Relaxed structures from a DFT study of B at the (11-23)[1-100] symmetric tilt grain boundary in hcp Ru

They can include metastable forms and reference structures, such as a clean host or a free molecule. Learned potentials proposed many of the starting structures, and made any amorphous part.

A bicrystal and its third vector (BRu156), relaxed in r2SCAN:
157
Lattice="7.0255 -5.8839 0.0032 7.0255 5.8839 0.0032 0.0118 -0.0001 26.0914" pbc="T T T"
Ru 9.366 -3.167 0.004
Ru 7.022 2.719 0.003
Ru 1.206 0.242 0.577
Ru 5.892 0.244 0.581
Ru 10.573 0.243 0.58
Ru 6.914 -2.149 1.214
Ru 4.572 3.735 1.21
Ru 9.253 3.733 1.21
Ru 6.074 -4.637 1.685
Ru 3.732 1.248 1.689
Ru 8.414 1.247 1.687
Ru 4.516 -1.296 2.029
Ru 9.199 -1.296 2.035
Ru 6.859 4.587 2.034
Ru 8.396 -3.763 2.563
Ru 6.054 2.123 2.56
Ru 10.738 2.122 2.559
Ru 2.163 -0.338 3.081
Ru 6.848 -0.336 3.087
Ru 11.532 -0.336 3.086
Ru 6.061 -2.789 3.6
Ru 3.719 3.095 3.597
Ru 8.401 3.095 3.598
Ru 6.856 -5.279 4.084
Ru 4.515 0.603 4.081
Ru 9.199 0.606 4.078
Ru 3.722 -1.877 4.54
Ru 8.407 -1.877 4.547
Ru 6.064 4.008 4.545
Ru 2.161 1.54 5.032
Ru 6.844 1.542 5.035
Ru 11.527 1.541 5.033
Ru 1.385 -0.932 5.529
Ru 6.068 -0.929 5.536
Ru 10.752 -0.93 5.535
Ru 6.853 -3.405 6.024
Ru 4.511 2.477 6.019
Ru 9.195 2.476 6.02
Ru 3.72 -0.004 6.511
Ru 8.404 -0.002 6.507
Ru 13.088 0 6.514
Ru 4.511 -2.483 6.999
Ru 9.191 -2.484 7.003
Ru 6.853 3.401 7.004
Ru 1.382 0.922 7.482
Ru 6.068 0.928 7.491
Ru 10.755 0.929 7.487
Ru 2.16 -1.549 7.986
Ru 6.844 -1.539 7.991
Ru 11.528 -1.544 7.992
Ru 6.07 -4.009 8.476
Ru 3.722 1.867 8.473
Ru 8.408 1.87 8.484
Ru 4.517 -0.611 8.942
Ru 9.2 -0.609 8.931
Ru 6.858 5.272 8.953
Ru 3.717 -3.096 9.425
Ru 8.405 -3.098 9.425
Ru 6.059 2.794 9.431
Ru 2.157 0.31 9.919
Ru 11.539 0.338 9.932
Ru 6.834 0.352 9.935
Ru 10.75 -2.128 10.445
Ru 6.059 -2.116 10.482
Ru 8.398 3.75 10.473
Ru 6.863 -4.594 10.998
Ru 4.527 1.285 10.981
Ru 9.21 1.291 10.996
Ru 3.717 -1.243 11.343
Ru 8.398 -1.245 11.294
Ru 6.052 4.648 11.356
Ru 9.256 -3.787 11.796
Ru 4.575 -3.711 11.818
Ru 6.909 2.142 11.831
Ru 1.219 -0.269 12.439
Ru 5.901 -0.258 12.439
Ru 10.655 -0.269 12.386
B 9.378 -1.983 13.049
Ru 4.68 3.127 13.031
Ru 9.378 3.139 13.046
Ru 7.049 -2.757 13.064
Ru 3.485 -0.269 13.647
Ru 8.101 -0.269 13.712
Ru 12.854 -0.26 13.661
Ru 9.499 -3.787 14.303
Ru 4.821 -3.743 14.258
Ru 7.155 2.172 14.271
Ru 5.677 -1.236 14.739
Ru 8.013 4.64 14.747
Ru 10.357 -1.246 14.804
Ru 7.203 -4.6 15.114
Ru 4.867 1.289 15.098
Ru 9.545 1.291 15.097
Ru 3.332 -2.135 15.616
Ru 5.672 3.767 15.613
Ru 8.005 -2.128 15.654
Ru 2.548 0.31 16.173
Ru 7.217 0.337 16.16
Ru 11.921 0.351 16.158
Ru 5.671 -3.091 16.658
Ru 10.351 -3.098 16.673
Ru 8.013 2.787 16.664
Ru 4.872 -0.612 17.137
Ru 7.213 5.272 17.147
Ru 9.555 -0.61 17.168
Ru 8.008 -4.018 17.623
Ru 5.66 1.874 17.613
Ru 10.347 1.869 17.609
Ru 2.545 -1.55 18.1
Ru 7.228 -1.544 18.107
Ru 11.912 -1.54 18.108
Ru 3.323 0.922 18.61
Ru 8 0.929 18.605
Ru 12.688 0.927 18.601
Ru 4.877 -2.483 19.085
Ru 9.564 -2.484 19.096
Ru 7.219 3.4 19.09
Ru 0.984 -0.004 19.581
Ru 5.667 0 19.579
Ru 10.351 -0.003 19.585
Ru 7.219 -3.407 20.076
Ru 4.877 2.479 20.072
Ru 9.561 2.475 20.073
Ru 3.319 -0.933 20.557
Ru 8.004 -0.931 20.564
Ru 12.687 -0.93 20.563
Ru 2.543 1.54 21.061
Ru 7.228 1.54 21.06
Ru 11.912 1.542 21.058
Ru 8.008 4.007 21.549
Ru 5.666 -1.876 21.551
Ru 10.349 -1.877 21.552
Ru 7.215 -5.281 22.014
Ru 4.874 0.604 22.011
Ru 9.557 0.605 22.014
Ru 8.011 -2.789 22.498
Ru 5.669 3.094 22.495
Ru 10.354 3.094 22.495
Ru 2.541 -0.339 23.005
Ru 7.224 -0.337 23.012
Ru 11.908 -0.337 23.012
Ru 5.676 -3.761 23.529
Ru 3.334 2.121 23.532
Ru 8.017 2.122 23.534
Ru 4.872 -1.297 24.056
Ru 9.557 -1.297 24.064
Ru 7.214 4.587 24.06
Ru 7.998 -4.637 24.406
Ru 5.656 1.246 24.404
Ru 10.341 1.247 24.405
Ru 7.158 -2.15 24.886
Ru 4.816 3.734 24.881
Ru 9.502 3.733 24.883
Ru 3.499 0.242 25.515
Ru 8.182 0.242 25.513
Ru 12.863 0.243 25.512
Ru 4.696 -3.165 26.086

A bicrystal and its third vector (BRu52), relaxed in r2SCAN:
53
Lattice="4.6836 0 -0.0016 -2.3418 5.8839 0.0006 -0.0091 -0.0008 26.207" pbc="T T T"
Ru 2.342 2.72 0.001
Ru 1.21 0.247 0.582
Ru -0.11 3.734 1.21
Ru 3.733 1.248 1.689
Ru 2.176 4.589 2.034
Ru 1.374 2.121 2.56
Ru -0.173 5.545 3.085
Ru -0.964 3.097 3.596
Ru -0.166 0.605 4.082
Ru 1.383 4.01 4.546
Ru 2.16 1.544 5.032
Ru -0.954 4.951 5.535
Ru -0.169 2.477 6.019
Ru 3.721 0 6.511
Ru 2.169 3.399 7.007
Ru 1.383 0.926 7.482
Ru -0.182 4.34 7.99
Ru 3.734 1.864 8.481
Ru 2.178 5.273 8.948
Ru 1.376 2.802 9.445
Ru 2.159 0.336 9.905
Ru -0.945 3.756 10.458
Ru -0.149 1.284 10.993
Ru 1.347 4.663 11.354
Ru 2.232 2.126 11.827
Ru -1.011 5.571 12.34
Ru -0.009 3.085 13.104
B 2.332 3.916 13.104
Ru 0.993 5.573 13.868
Ru 2.433 2.128 14.381
Ru -1.365 4.664 14.854
Ru 0.13 1.285 15.215
Ru 0.927 3.758 15.75
Ru 2.506 0.337 16.303
Ru 3.289 2.803 16.763
Ru 2.487 5.275 17.26
Ru 0.931 1.866 17.727
Ru 0.163 4.342 18.218
Ru 3.282 0.928 18.726
Ru 2.497 3.401 19.201
Ru 0.944 0.002 19.697
Ru 0.15 2.479 20.189
Ru 0.936 4.952 20.673
Ru 2.505 1.546 21.176
Ru -1.402 4.012 21.662
Ru 0.148 0.607 22.126
Ru 0.945 3.099 22.612
Ru 0.155 5.547 23.123
Ru 3.292 2.122 23.648
Ru 2.49 4.59 24.174
Ru 0.932 1.249 24.519
Ru 0.092 3.736 24.998
Ru 3.455 0.248 25.625
